Relaxed point defects in Mg2Ni3O8 (C2/m)

Each is one defect in a periodic cell, named by the atoms that it adds and removes. Nearby atoms may have rearranged, and its site needn't be the most stable one. Unless it was free, the lattice is the bulk crystal's, which may come from another functional.

Na in place of one Mg atom (Mg25NaNi39O104, charge -1), relaxed in r2SCAN:
169
Lattice="-1.466 11.1714 4.5119 -11.4039 0 4.513 2.0369 -8.3786 9.0234" pbc="T T T"
O -4.549 0.002 1.95
Ni -0.783 -1.427 2.248
Ni -0.784 1.425 2.248
Ni -0.749 4.164 2.254
O -1.949 2.81 2.521
O -1.96 -0.001 2.679
Mg -8.424 0 3.878
Mg -3.451 2.799 3.867
O -5.167 -1.532 4.004
O -0.331 -1.317 4.018
O -0.33 1.314 4.018
O -5.166 1.534 4.004
O -5.155 4.069 4.007
Ni -1.528 0 4.5
Ni -6.438 2.806 4.5
Ni -1.472 5.586 4.512
O -7.705 -1.537 4.987
O -2.797 -1.275 5.015
O -2.796 1.275 5.015
O -7.703 1.539 4.986
O -7.722 4.061 4.994
O -2.751 4.321 5.005
O -2.754 6.849 4.997
O -2.774 9.907 4.979
Mg 0.506 -2.766 5.136
Mg -4.473 0.001 5.134
Mg -9.439 2.783 5.176
Mg -4.464 5.588 5.152
O -5.984 -2.826 6.311
O -11.035 -0.001 6.292
O -1.054 0 6.308
O -5.983 2.827 6.31
O -10.976 5.582 6.336
O -1.035 5.588 6.326
O -6.011 8.384 6.315
O -1.03 -2.792 6.474
O -5.965 0.001 6.462
O -10.99 2.784 6.483
O -1.029 2.791 6.475
O -5.999 5.595 6.458
O -1.051 8.386 6.48
Ni -7.14 -1.377 6.744
Ni -7.139 1.378 6.744
Ni -2.203 -4.164 6.765
Ni -2.212 -1.422 6.765
Ni -2.211 1.422 6.766
Ni -7.167 4.22 6.76
Ni -2.201 4.164 6.769
Ni -7.175 6.958 6.756
Ni -2.212 7.006 6.764
Ni -7.184 9.8 6.757
O -8.271 0.001 6.961
O -3.414 8.358 7.031
O -3.376 -2.798 7.068
O -3.375 2.798 7.07
O -8.35 5.588 7.054
O -8.33 -2.792 7.204
O -3.375 0 7.214
O -8.328 2.794 7.202
O -3.374 5.581 7.208
O -8.348 8.375 7.197
Na -9.922 -0.002 8.294
Mg 0.054 -5.585 8.372
Mg -4.918 -2.794 8.37
Mg 0.068 -0.001 8.365
Mg -4.917 2.797 8.371
Mg -9.884 5.586 8.374
Mg -4.918 8.373 8.377
O -1.658 -4.321 8.53
O -6.61 -4.069 8.519
O -6.621 -1.531 8.524
O -1.649 -1.261 8.529
O -1.65 1.263 8.53
O -6.621 1.532 8.523
O -6.609 4.07 8.516
O -11.6 4.319 8.532
O -1.653 4.321 8.533
O -11.598 6.854 8.538
O -1.658 6.852 8.528
O -6.623 7.107 8.518
O -11.606 9.904 8.539
Ni -2.943 -5.585 9.016
Ni -7.898 -2.806 9.03
Ni -2.933 0.001 9.02
Ni -7.899 2.805 9.028
Ni -2.934 5.585 9.022
Ni -7.905 8.368 9.012
O 0.73 -7.117 9.49
O -4.218 -4.318 9.507
O -9.18 -4.072 9.517
O 0.747 -4.058 9.511
O -9.161 -1.579 9.55
O 0.755 -1.528 9.514
O -4.217 -1.263 9.508
O -4.217 1.265 9.506
O -9.161 1.576 9.547
O -9.183 4.07 9.512
O -4.215 4.32 9.511
O -4.215 6.849 9.512
O -9.188 7.111 9.508
Mg -10.9 2.764 9.647
Mg -5.937 -5.583 9.664
Mg -0.959 -2.791 9.662
Mg -5.947 0.001 9.654
Mg -0.955 2.79 9.668
Mg -5.932 5.585 9.66
Mg -10.904 8.386 9.686
O -2.509 -5.586 10.828
O -7.46 -2.81 10.847
O -2.501 0.002 10.835
O -7.462 2.804 10.844
O -2.5 5.584 10.836
O -7.463 -5.592 10.991
O -2.495 -2.788 10.975
O -7.461 -0.002 10.99
O -2.499 2.793 10.98
O -7.463 5.579 10.978
Ni -3.681 -7.003 11.269
Ni -8.639 -4.221 11.284
Ni -3.669 -4.16 11.269
Ni -8.63 -1.383 11.287
Ni -3.671 -1.418 11.271
Ni -8.632 1.378 11.285
Ni -3.674 1.422 11.271
Ni -8.641 4.216 11.278
Ni -3.672 4.165 11.274
Ni -8.634 6.954 11.274
O -9.817 -5.589 11.572
O -4.844 -2.789 11.565
O -9.803 -0.003 11.57
O 0.121 -0.002 11.567
O -4.847 2.793 11.565
O -9.816 5.587 11.572
O -4.843 -5.575 11.708
O -9.803 -2.8 11.731
O 0.126 -2.789 11.721
O -4.841 0 11.71
O -9.805 2.794 11.729
O 0.123 2.79 11.698
O -4.841 5.586 11.713
Mg -6.383 -2.794 12.885
Mg -1.413 -0.001 12.88
Mg -6.386 2.792 12.881
Mg -11.345 5.585 12.889
O -3.124 -1.263 13.037
O -3.132 1.266 13.035
O -8.095 4.059 13.046
O -3.132 4.322 13.038
O -8.102 -7.115 13.051
O -8.094 -4.066 13.053
O -8.086 -1.534 13.065
O -8.087 1.528 13.063
Ni -9.369 -2.797 13.541
Ni -4.407 0.002 13.526
Ni -9.369 2.792 13.538
Ni 0.539 2.791 13.522
O -5.683 -1.263 14.015
O -5.687 1.264 14.014
O -10.647 1.524 14.024
O -10.651 4.059 14.025
O -5.691 4.323 14.014
Mg -7.403 -0.002 14.184
Mg -2.439 2.793 14.171
O -8.939 2.791 15.358
O -8.932 -0.002 15.505
Ni -10.106 -1.372 15.794
Ni -10.108 1.371 15.793
Ni -10.108 4.21 15.794
O -6.322 2.795 16.077

Na in place of one Mg atom (Mg25NaNi39O104, atomic moments summing to 0.9 μB), relaxed in r2SCAN:
169
Lattice="-1.466 11.1714 4.5119 -11.4039 0 4.513 2.0369 -8.3786 9.0234" pbc="T T T"
O -4.548 0 1.957
Ni -0.783 -1.428 2.25
Ni -0.782 1.428 2.251
Ni -0.748 4.167 2.253
O -1.948 2.812 2.514
O -1.956 0 2.681
Mg -8.427 -0.001 3.861
Mg -3.45 2.797 3.867
O -5.168 -1.53 4.011
O -0.338 -1.325 4.023
O -0.337 1.322 4.023
O -5.167 1.532 4.011
O -5.162 4.061 4.018
Ni -1.526 0 4.502
Ni -6.439 2.799 4.508
Ni -1.473 5.588 4.509
O -7.711 -1.527 5.003
O -2.795 -1.272 5.019
O -2.794 1.273 5.019
O -7.71 1.528 5.002
O -7.722 4.055 5.002
O -2.75 4.322 5.003
O -2.754 6.849 4.997
O -2.768 9.909 4.98
Mg 0.498 -2.778 5.137
Mg -4.468 0.001 5.14
Mg -9.445 2.789 5.177
Mg -4.465 5.588 5.157
O -5.994 -2.808 6.321
O -11.03 -0.001 6.293
O -1.051 0 6.311
O -5.993 2.809 6.321
O -10.974 5.584 6.331
O -1.035 5.588 6.324
O -6.014 8.381 6.321
O -1.031 -2.792 6.477
O -5.961 0 6.482
O -10.989 2.787 6.486
O -1.03 2.793 6.475
O -6.003 5.593 6.465
O -1.051 8.385 6.483
Ni -2.202 -4.164 6.767
Ni -7.144 -1.372 6.762
Ni -2.21 -1.422 6.768
Ni -7.143 1.372 6.761
Ni -2.209 1.423 6.768
Ni -7.169 4.219 6.765
Ni -2.201 4.164 6.768
Ni -7.178 6.958 6.763
Ni -2.213 7.005 6.763
Ni -7.183 9.8 6.763
O -8.262 0.001 7.011
O -3.414 8.359 7.026
O -3.375 -2.798 7.069
O -3.374 2.798 7.069
O -8.349 5.585 7.058
O -8.331 -2.788 7.21
O -3.372 0.001 7.218
O -8.33 2.789 7.209
O -3.374 5.58 7.209
O -8.35 8.377 7.208
Na -9.951 -0.003 8.306
Mg 0.054 -5.585 8.373
Mg -4.906 -2.799 8.378
Mg 0.056 0 8.372
Mg -4.906 2.802 8.378
Mg -9.887 5.591 8.374
Mg -4.915 8.376 8.377
O -1.658 -4.322 8.533
O -6.611 -4.067 8.522
O -6.615 -1.535 8.535
O -1.649 -1.263 8.531
O -1.649 1.265 8.532
O -6.615 1.537 8.534
O -6.611 4.07 8.522
O -11.6 4.323 8.529
O -1.654 4.32 8.534
O -1.659 6.849 8.527
O -11.599 6.854 8.535
O -6.628 7.114 8.527
O -11.603 9.902 8.537
Ni -2.941 -5.585 9.021
Ni -7.898 -2.81 9.032
Ni -2.929 0.001 9.024
Ni -7.898 2.811 9.031
Ni -2.935 5.585 9.023
Ni -7.906 8.374 9.019
O 0.736 -7.117 9.492
O -4.216 -4.32 9.516
O -9.176 -4.073 9.517
O 0.752 -4.052 9.508
O -9.164 -1.586 9.546
O 0.758 -1.526 9.511
O -4.209 -1.266 9.511
O -4.21 1.268 9.51
O -9.165 1.584 9.544
O -9.179 4.072 9.514
O -4.213 4.323 9.515
O -4.214 6.85 9.514
O -9.19 7.116 9.512
Mg -10.907 2.778 9.647
Mg -5.932 -5.584 9.668
Mg -0.961 -2.791 9.667
Mg -5.915 0.001 9.659
Mg -0.958 2.792 9.673
Mg -5.927 5.588 9.666
Mg -10.911 8.381 9.687
O -2.508 -5.587 10.835
O -7.46 -2.804 10.846
O -2.5 0.001 10.84
O -7.462 2.802 10.845
O -2.5 5.585 10.838
O -7.463 -5.589 10.991
O -2.496 -2.792 10.985
O -7.465 0 10.97
O -2.497 2.793 10.988
O -7.466 5.583 10.981
Ni -3.679 -7.005 11.274
Ni -8.636 -4.22 11.284
Ni -3.67 -4.162 11.276
Ni -8.627 -1.376 11.281
Ni -3.669 -1.42 11.277
Ni -8.629 1.374 11.279
Ni -3.672 1.423 11.277
Ni -8.639 4.218 11.281
Ni -3.671 4.165 11.278
Ni -8.636 6.955 11.277
O -9.812 -5.587 11.572
O -4.844 -2.79 11.569
O -9.795 -0.002 11.581
O 0.124 0 11.565
O -4.846 2.794 11.568
O -9.813 5.587 11.573
O -4.843 -5.58 11.719
O -9.799 -2.791 11.729
O 0.127 -2.785 11.718
O -4.842 0 11.715
O -9.8 2.789 11.728
O 0.128 2.792 11.7
O -4.84 5.587 11.718
Mg -6.375 -2.799 12.892
Mg -1.412 0 12.882
Mg -6.377 2.796 12.888
Mg -11.349 5.582 12.887
O -3.126 -1.264 13.042
O -3.133 1.265 13.041
O -8.093 4.06 13.046
O -3.131 4.322 13.042
O -8.099 -7.113 13.051
O -8.093 -4.062 13.051
O -8.081 -1.531 13.056
O -8.084 1.529 13.055
Ni -9.367 -2.793 13.538
Ni -4.408 0 13.53
Ni -9.367 2.793 13.537
Ni 0.543 2.792 13.523
O -5.686 -1.265 14.023
O -5.688 1.265 14.02
O -10.644 1.525 14.022
O -10.646 4.056 14.024
O -5.689 4.324 14.021
Mg -7.397 -0.001 14.189
Mg -2.437 2.793 14.175
O -8.935 2.792 15.353
O -8.932 -0.001 15.497
Ni -10.105 -1.369 15.791
Ni -10.106 1.372 15.791
Ni -10.105 4.211 15.793
O -6.32 2.795 16.08

N in place of one O atom (Mg12NNi18O47, charge +1), loosely relaxed in r2SCAN:
78
Lattice="2.9321 0 -9.0239 4.969 8.3786 -0.0005 4.969 -8.3786 -0.0005" pbc="T T T"
Ni 12.837 0 -9.023
O 6.606 -4.052 -8.565
O 6.593 -1.51 -8.55
O 6.592 1.51 -8.551
O 6.606 4.052 -8.565
O 11.605 -1.252 -8.52
O 11.605 1.252 -8.52
Mg 4.874 -2.808 -8.419
Mg 9.861 0 -8.377
Mg 4.874 2.809 -8.419
O 8.342 -2.83 -7.244
O 8.343 2.83 -7.244
O 8.328 -5.601 -7.082
O 8.328 5.601 -7.081
O 8.335 0.001 -7.049
Ni 7.134 -6.946 -6.782
Ni 7.156 -4.223 -6.807
Ni 7.163 -1.403 -6.784
Ni 7.162 1.405 -6.785
Ni 7.156 4.223 -6.807
Ni 7.134 6.946 -6.782
O 5.944 -5.556 -6.536
O 4.831 -0.001 -6.522
N 6.03 0 -6.498
O 5.944 5.556 -6.536
O 10.981 0.001 -6.369
O 5.99 -2.805 -6.349
O 5.989 2.805 -6.349
Mg 9.417 -2.793 -5.183
Mg 9.417 2.793 -5.183
O 7.703 -4.062 -5.039
O 7.702 -1.541 -5.018
O 2.688 -1.275 -4.996
O 2.688 1.276 -4.995
O 7.702 1.541 -5.018
O 7.703 4.062 -5.039
Ni 6.431 -2.821 -4.531
Ni 11.336 0 -4.535
Ni 6.431 2.822 -4.531
Mg 4.104 0 -4.361
O 5.156 -4.085 -4.036
O 5.162 -1.575 -4.029
O 10.089 -1.275 -4.037
O 10.089 1.275 -4.037
O 5.162 1.576 -4.03
O 5.156 4.085 -4.036
Mg 3.415 -2.848 -3.881
Mg 8.405 0 -3.868
Mg 3.414 2.849 -3.88
O 6.871 -2.809 -2.706
O 1.882 0 -2.725
O 6.871 2.809 -2.706
O 6.862 0 -2.581
O 6.867 -5.589 -2.54
O 6.867 5.59 -2.54
Ni 5.68 -6.959 -2.263
Ni 5.69 -4.221 -2.267
Ni 5.706 -1.39 -2.279
Ni 5.706 1.391 -2.279
Ni 5.69 4.222 -2.267
Ni 5.68 6.959 -2.263
O 4.482 0 -2.115
O 4.514 -5.588 -1.968
O 4.514 5.588 -1.968
O 9.475 0 -1.875
O 4.524 -2.789 -1.839
O 4.524 2.789 -1.839
Mg 2.97 0 -0.744
Mg 7.956 -2.773 -0.643
Mg 7.957 2.773 -0.643
O 6.229 -4.041 -0.511
O 6.235 -1.513 -0.506
O 1.261 -1.258 -0.49
O 1.261 1.259 -0.49
O 6.235 1.514 -0.506
O 6.229 4.041 -0.511
Ni 4.954 -2.787 -0.025
Ni 4.954 2.787 -0.024

N in place of one O atom (Mg12NNi18O47, atomic moments summing to 0.8 μB), loosely relaxed in r2SCAN:
78
Lattice="2.9321 0 -9.0239 4.969 8.3786 -0.0005 4.969 -8.3786 -0.0005" pbc="T T T"
O 6.602 -4.054 -8.558
O 6.602 4.055 -8.558
O 6.603 -1.512 -8.53
O 11.595 -1.252 -8.515
O 11.595 1.252 -8.515
O 6.603 1.512 -8.531
Mg 4.88 -2.795 -8.401
Mg 9.854 0 -8.364
Mg 4.88 2.796 -8.402
O 8.357 -2.863 -7.245
O 8.357 2.863 -7.245
O 8.327 -5.605 -7.084
O 8.326 5.606 -7.083
O 8.334 0 -7.038
Ni 7.123 -6.937 -6.771
Ni 7.156 -4.227 -6.799
Ni 7.168 -1.395 -6.766
O 4.83 -0.001 -6.817
Ni 7.167 1.396 -6.766
Ni 7.156 4.227 -6.798
Ni 7.123 6.937 -6.771
O 5.932 -5.547 -6.521
O 5.931 5.547 -6.521
N 5.999 0 -6.394
O 10.986 0.001 -6.36
O 5.998 -2.808 -6.34
O 5.998 2.808 -6.34
Mg 9.407 -2.797 -5.179
Mg 9.407 2.797 -5.179
O 7.701 -4.072 -5.027
O 7.712 -1.548 -5.001
O 2.708 -1.273 -5
O 2.709 1.273 -4.999
O 7.712 1.549 -5.002
O 7.701 4.072 -5.027
Mg 4.22 0 -4.656
Ni 6.432 -2.82 -4.524
Ni 11.36 0 -4.527
Ni 6.432 2.821 -4.524
O 5.146 -4.079 -4.031
O 5.159 -1.569 -4.024
O 10.104 -1.274 -4.047
O 10.104 1.274 -4.047
O 5.159 1.569 -4.024
O 5.147 4.079 -4.031
Mg 3.416 -2.826 -3.868
Mg 8.408 0 -3.871
Mg 3.416 2.827 -3.868
O 6.863 -2.808 -2.697
O 1.879 0 -2.712
O 6.864 2.809 -2.697
O 6.857 0 -2.575
O 6.862 -5.588 -2.542
O 6.862 5.588 -2.542
Ni 5.674 -6.962 -2.266
Ni 5.684 -4.221 -2.262
Ni 5.697 -1.384 -2.269
Ni 5.697 1.385 -2.269
Ni 5.684 4.222 -2.262
Ni 5.674 6.963 -2.266
O 4.488 0 -2.073
O 4.505 -5.588 -1.969
O 4.505 5.589 -1.969
O 9.46 0 -1.908
O 4.516 -2.788 -1.832
O 4.516 2.788 -1.832
Mg 2.965 0 -0.705
Mg 7.951 -2.775 -0.639
Mg 7.951 2.776 -0.639
O 6.229 -4.05 -0.507
O 6.233 -1.516 -0.499
O 1.254 -1.264 -0.496
O 1.254 1.264 -0.496
O 6.233 1.517 -0.499
O 6.229 4.051 -0.507
Ni 4.953 -2.792 -0.014
Ni 9.898 0 -0.017
Ni 4.953 2.793 -0.014

N in place of one O atom (Mg12NNi18O47, charge -1), loosely relaxed in r2SCAN:
78
Lattice="2.9321 0 -9.0239 4.969 8.3786 -0.0005 4.969 -8.3786 -0.0005" pbc="T T T"
Ni 7.893 -2.812 -9.016
Ni 7.893 2.812 -9.016
O 6.6 -4.065 -8.547
O 6.62 -1.533 -8.519
O 11.584 -1.252 -8.534
O 11.585 1.252 -8.534
O 6.62 1.533 -8.519
O 6.6 4.065 -8.547
Mg 4.89 -2.781 -8.387
Mg 4.89 2.781 -8.387
Mg 9.835 0 -8.342
O 8.375 -2.906 -7.232
O 8.376 2.907 -7.232
O 8.326 -5.611 -7.087
O 4.885 0.002 -7.132
O 8.326 5.612 -7.087
O 8.313 0 -7.033
Ni 7.138 -6.956 -6.8
Ni 7.155 -4.232 -6.787
Ni 7.155 4.232 -6.787
Ni 7.138 6.957 -6.8
Ni 7.147 -1.374 -6.75
Ni 7.147 1.375 -6.75
O 5.941 -5.57 -6.507
O 5.941 5.571 -6.509
O 10.989 0 -6.373
O 5.991 -2.812 -6.326
N 5.895 0.001 -6.343
O 5.992 2.813 -6.326
Mg 9.391 -2.791 -5.193
Mg 9.392 2.791 -5.193
O 7.693 -4.07 -5.013
O 7.696 -1.537 -4.981
O 2.749 -1.257 -5.034
O 2.749 1.257 -5.033
O 7.696 1.538 -4.982
O 7.693 4.071 -5.013
Mg 4.345 0 -4.855
Ni 6.42 -2.813 -4.512
Ni 11.388 0 -4.544
Ni 6.42 2.813 -4.512
O 10.12 -1.269 -4.064
O 10.12 1.269 -4.064
O 5.131 -4.078 -4.028
O 5.139 -1.563 -3.988
O 5.139 1.563 -3.988
O 5.131 4.078 -4.028
Mg 3.417 -2.806 -3.876
Mg 8.404 0 -3.863
Mg 3.417 2.806 -3.876
O 6.851 -2.808 -2.685
O 1.886 0 -2.723
O 6.852 2.809 -2.684
O 6.861 -5.59 -2.558
O 6.861 5.59 -2.559
O 6.852 0 -2.547
Ni 5.679 -6.963 -2.277
Ni 5.678 -4.225 -2.26
Ni 5.679 4.226 -2.261
Ni 5.679 6.963 -2.277
Ni 5.687 -1.382 -2.236
Ni 5.687 1.382 -2.237
O 4.5 -5.596 -1.974
O 4.498 0 -1.976
O 4.499 5.596 -1.974
O 9.466 0 -1.914
O 4.514 -2.796 -1.811
O 4.514 2.796 -1.811
Mg 7.945 -2.784 -0.641
Mg 2.954 0 -0.621
Mg 7.946 2.784 -0.641
O 6.235 -4.073 -0.506
O 6.24 -1.532 -0.474
O 1.243 -1.265 -0.508
O 1.244 1.265 -0.508
O 6.24 1.533 -0.474
O 6.236 4.073 -0.506
Ni 9.881 0 -0.02

N in place of one O atom (Mg12NNi18O47, charge +3), loosely relaxed in r2SCAN:
78
Lattice="2.9321 0 -9.0239 4.969 8.3786 -0.0005 4.969 -8.3786 -0.0005" pbc="T T T"
Ni 7.901 -2.834 -9.018
Ni 7.9 2.816 -9.012
O 6.618 -1.571 -8.572
O 11.521 -1.261 -8.581
O 11.525 1.245 -8.587
O 6.615 1.554 -8.566
O 6.621 -4.09 -8.519
O 6.632 4.086 -8.503
Mg 4.896 -2.782 -8.367
Mg 9.799 -0.008 -8.378
Mg 4.921 2.772 -8.377
O 3.317 0.002 -7.327
O 8.329 -2.808 -7.201
O 8.33 2.796 -7.194
O 8.326 -5.613 -7.092
O 8.284 -0.01 -7.081
O 8.332 5.64 -7.026
Ni 7.155 -6.949 -6.862
Ni 7.138 6.963 -6.886
Ni 7.173 -4.233 -6.767
Ni 7.124 -1.392 -6.822
Ni 7.127 1.375 -6.816
Ni 7.179 4.232 -6.746
O 5.936 -0.007 -6.624
O 6.049 -5.615 -6.397
O 10.957 -0.006 -6.358
O 6.066 5.626 -6.364
O 5.976 -2.851 -6.344
O 5.983 2.832 -6.333
Mg 9.376 -2.777 -5.198
Mg 9.361 2.745 -5.227
O 7.734 -4.054 -5.005
O 7.53 -1.449 -4.996
N 2.789 0.995 -4.967
O 7.551 1.423 -4.991
O 7.735 4.034 -4.99
O 3.339 -0.115 -4.936
Mg 5.855 -0.034 -4.678
Ni 6.386 -2.867 -4.514
Ni 11.273 0.017 -4.514
Ni 6.398 2.833 -4.504
O 5.185 -4.178 -4.016
O 5.042 -1.68 -4.006
O 10.061 -1.331 -4.034
O 10.045 1.289 -4.035
O 5.078 1.625 -4.005
O 5.174 4.127 -4.01
Mg 8.485 -0.035 -3.772
Mg 3.492 2.924 -3.752
Mg 3.499 -3 -3.694
O 6.719 -0.022 -2.753
O 6.841 -2.837 -2.704
O 1.817 -0.017 -2.73
O 6.845 2.804 -2.692
O 6.864 5.612 -2.554
O 6.873 -5.648 -2.549
Ni 5.658 -6.977 -2.265
Ni 5.655 6.941 -2.27
Ni 5.71 -4.275 -2.246
Ni 5.636 -1.43 -2.247
Ni 5.642 1.395 -2.243
Ni 5.703 4.238 -2.241
O 4.51 -5.609 -1.956
O 4.48 -0.017 -1.973
O 9.435 -0.013 -1.867
O 4.512 5.575 -1.94
O 4.525 -2.871 -1.79
O 4.523 2.832 -1.787
Mg 7.926 -2.836 -0.677
Mg 7.92 2.81 -0.678
Mg 2.973 -0.011 -0.623
O 6.25 -4.095 -0.485
O 6.232 -1.543 -0.511
O 1.23 -1.261 -0.507
O 1.229 1.246 -0.514
O 6.222 1.517 -0.502
O 6.248 4.073 -0.477
Ni 9.883 -0.006 -0.064

N in place of one O atom (Mg12NNi18O47, charge +2, atomic moments summing to 0.9 μB), loosely relaxed in r2SCAN:
78
Lattice="2.9321 0 -9.0239 4.969 8.3786 -0.0005 4.969 -8.3786 -0.0005" pbc="T T T"
Ni 7.903 -2.828 -9.013
Ni 7.893 2.815 -9.013
O 6.617 -1.566 -8.569
O 11.523 -1.272 -8.578
O 11.524 1.235 -8.609
O 6.605 1.554 -8.566
O 6.623 -4.084 -8.52
O 6.624 4.086 -8.5
Mg 4.892 -2.783 -8.373
Mg 9.82 0.004 -8.375
Mg 4.902 2.77 -8.375
O 3.316 -0.007 -7.332
O 8.331 -2.803 -7.196
O 8.329 2.792 -7.195
O 8.335 -5.61 -7.074
O 8.287 -0.01 -7.087
O 8.337 5.634 -7.024
Ni 7.139 6.962 -6.882
Ni 7.165 -6.962 -6.838
Ni 7.171 -4.234 -6.766
Ni 7.126 -1.391 -6.82
Ni 7.127 1.375 -6.817
Ni 7.18 4.228 -6.744
O 5.937 -0.007 -6.617
O 6.031 -5.615 -6.425
O 10.957 -0.009 -6.358
O 5.974 -2.845 -6.342
O 5.985 2.827 -6.332
O 6.07 5.623 -6.35
Mg 9.381 -2.785 -5.192
Mg 9.382 2.751 -5.221
O 7.727 -4.056 -5.003
O 7.532 -1.445 -4.991
N 2.796 1.04 -4.996
O 7.554 1.416 -4.994
O 7.741 4.028 -4.988
O 3.292 -0.118 -4.936
Mg 5.864 -0.036 -4.672
Ni 6.385 -2.864 -4.512
Ni 11.289 0.028 -4.52
Ni 6.401 2.825 -4.504
O 5.183 -4.171 -4.01
O 5.039 -1.674 -4.004
O 10.074 -1.329 -4.04
O 10.033 1.29 -4.033
O 5.083 1.619 -4.004
O 5.167 4.112 -4.012
Mg 8.497 -0.038 -3.771
Mg 3.472 2.885 -3.786
Mg 3.5 -2.998 -3.695
O 6.723 -0.02 -2.753
O 6.841 -2.828 -2.7
O 1.821 -0.006 -2.729
O 6.844 2.801 -2.69
O 6.866 5.604 -2.561
O 6.871 -5.639 -2.547
Ni 5.654 -6.971 -2.268
Ni 5.661 6.942 -2.276
Ni 5.709 -4.267 -2.24
Ni 5.637 -1.426 -2.243
Ni 5.642 1.395 -2.239
Ni 5.698 4.233 -2.244
O 4.506 -5.598 -1.951
O 4.48 -0.014 -1.963
O 4.508 5.575 -1.952
O 9.438 -0.021 -1.873
O 4.523 -2.859 -1.786
O 4.518 2.828 -1.79
Mg 7.932 -2.837 -0.679
Mg 7.932 2.799 -0.661
Mg 2.959 -0.01 -0.632
O 6.252 -4.089 -0.48
O 6.238 -1.536 -0.508
O 1.238 -1.27 -0.513
O 1.228 1.246 -0.515
O 6.216 1.524 -0.498
O 6.245 4.069 -0.48
Ni 9.881 -0.01 -0.066

Co in place of one Ni atom (CoMg12Ni17O48, charge -1), relaxed in r2SCAN:
78
Lattice="2.9321 0 -9.0239 4.969 8.3786 -0.0005 4.969 -8.3786 -0.0005" pbc="T T T"
O 6.619 -4.05 -8.532
O 6.622 -1.52 -8.53
O 11.586 -1.28 -8.529
O 11.586 1.276 -8.53
O 6.622 1.517 -8.529
O 6.62 4.046 -8.531
Mg 4.9 -2.788 -8.395
Mg 9.902 -0.002 -8.368
Mg 4.9 2.785 -8.395
O 8.34 -2.785 -7.209
O 3.367 -0.002 -7.19
O 8.34 2.782 -7.208
O 8.349 -5.576 -7.065
O 8.35 -0.002 -7.062
O 8.349 5.573 -7.065
Ni 7.169 -6.957 -6.774
Ni 7.171 -4.21 -6.769
Ni 7.171 -1.368 -6.767
Ni 7.171 1.365 -6.766
Ni 7.171 4.207 -6.768
Ni 7.168 6.954 -6.774
O 5.993 -5.573 -6.472
O 5.993 -0.002 -6.472
O 5.993 5.569 -6.472
O 6.001 -2.787 -6.328
O 10.967 -0.002 -6.341
O 6.001 2.783 -6.327
Mg 9.437 -2.793 -5.157
Mg 4.435 -0.002 -5.181
Mg 9.437 2.789 -5.157
O 7.718 -4.053 -5.004
O 7.719 -1.524 -4.999
O 2.745 -1.272 -4.996
O 2.745 1.267 -4.996
O 7.718 1.521 -4.999
O 7.718 4.05 -5.003
Ni 6.435 -2.787 -4.513
Ni 6.435 2.784 -4.512
Ni 6.435 8.376 -4.513
O 5.151 -4.053 -4.022
O 5.151 -1.524 -4.026
O 10.123 -1.271 -4.029
O 10.124 1.268 -4.029
O 5.151 1.52 -4.026
O 5.151 4.05 -4.022
Mg 3.433 -2.792 -3.869
Mg 3.432 2.789 -3.869
Mg 8.435 -0.002 -3.845
O 6.869 -2.787 -2.699
O 1.903 -0.002 -2.686
O 6.869 2.783 -2.698
O 6.876 -5.572 -2.555
O 6.877 -0.002 -2.554
O 6.877 5.569 -2.554
Ni 5.702 -6.957 -2.251
Ni 5.699 -4.21 -2.257
Ni 5.699 -1.368 -2.258
Ni 5.7 1.365 -2.258
Ni 5.699 4.207 -2.256
Ni 5.702 6.953 -2.251
O 4.522 -5.576 -1.96
O 4.521 -0.002 -1.961
O 4.521 5.573 -1.959
O 4.53 -2.785 -1.816
O 9.505 -0.002 -1.834
O 4.531 2.782 -1.816
Mg 2.97 -0.001 -0.656
Mg 7.971 -2.788 -0.63
Mg 7.971 2.784 -0.631
O 6.252 -4.05 -0.494
O 6.25 -1.52 -0.495
O 1.287 -1.28 -0.497
O 1.287 1.276 -0.497
O 6.25 1.517 -0.495
O 6.252 4.046 -0.493
Ni 4.97 -2.785 -0.001
Co 0.001 -0.002 0
Ni 4.97 2.781 -0.001
